Relaxed structures: In0.5Al0.125Ga0.375As/AlAs0.5625Sb0.4375 on InP(001)

Each layer is strained to the substrate's lattice, and an alloy is one quasirandom cell.

A superlattice of the two layers (Al27As39Ga7In14Sb9), relaxed in r2SCAN:
96
Lattice="8.3226 0 0 0 8.3226 0 0 0 35.1678" pbc="T T T"
In 8.291 8.309 0.639
In 4.192 0.063 0.702
Al 4.162 4.096 0.714
In 0.002 4.169 0.682
As 2.184 4.139 2.13
As 2.063 0.016 2.202
As 6.143 4.228 2.175
As 6.258 8.239 2.298
In 6.226 2.113 3.742
In 2.12 6.215 3.711
Ga 6.203 6.195 3.68
In 2.102 2.106 3.755
As 8.212 6.135 5.113
As 4.276 6.244 5.227
As 8.322 2.183 5.282
As 4.168 2.073 5.36
Ga 4.195 4.196 6.638
Ga 8.283 4.209 6.639
Al 4.199 8.286 6.653
In 8.283 8.274 6.655
As 2.082 4.265 7.949
As 6.236 4.168 8.057
As 2.19 8.212 8.053
As 6.13 0 8.161
In 2.118 2.111 9.473
Ga 6.205 2.114 9.476
Ga 2.121 6.203 9.455
Ga 6.21 6.215 9.465
As 0.002 6.238 10.753
As 8.212 2.074 10.869
As 4.169 6.128 10.874
As 4.277 2.187 10.995
Al 4.211 4.202 12.406
In 8.268 4.198 12.382
In 4.197 8.276 12.393
In 8.279 8.275 12.395
As 2.175 4.171 13.759
As 6.144 4.283 13.941
As 2.078 8.317 13.903
As 6.236 8.198 14.029
In 2.115 2.136 15.385
In 6.212 2.099 15.419
In 2.093 6.189 15.411
Ga 6.226 6.218 15.482
As 0.016 2.12 16.939
As 8.249 6.202 16.917
As 4.149 2.104 17.027
As 4.231 6.213 16.953
Al 0.067 0.009 18.208
Al 8.303 4.152 18.33
Al 4.084 8.303 18.281
Al 4.18 4.175 18.375
As 2.062 4.164 19.682
As 2.05 8.32 19.669
Sb 6.263 0.01 19.755
As 6.262 4.141 19.764
Al 1.999 6.24 21.03
Al 2.067 2.087 21.066
Al 6.352 6.138 21.199
Al 6.247 2.173 21.256
As 0.063 2.097 22.535
As 4.091 2.101 22.529
As 0.076 6.227 22.563
Sb 4.115 6.234 22.601
Al 0.103 0.013 23.909
Al 0.119 4.151 23.93
Al 4.046 0.139 24.026
Al 4.03 4.034 24.049
Sb 6.274 0.05 25.45
As 2.035 0.043 25.454
As 2.032 4.122 25.464
Sb 6.275 4.119 25.457
Al 2.066 6.233 26.774
Al 1.974 2.095 26.892
Al 6.241 6.25 26.986
Al 6.381 2.079 27.109
As 0.086 2.099 28.485
Sb 4.111 2.098 28.459
Sb 0.064 6.239 28.487
Sb 4.085 6.224 28.473
Al 0.131 0.126 29.946
Al 4.014 0.01 30.03
Al 0.041 4.051 29.993
Al 4.132 4.149 30.099
Sb 6.256 0.038 31.414
As 6.282 4.113 31.382
As 2.049 0.054 31.501
As 2.047 4.121 31.456
Al 6.358 6.123 32.803
Al 1.98 6.23 32.77
Al 2.089 2.113 32.926
Al 6.23 2.193 32.938
As 0.015 6.218 34.22
As 8.314 2.1 34.253
As 4.168 2.196 34.326
Sb 4.159 6.146 34.251
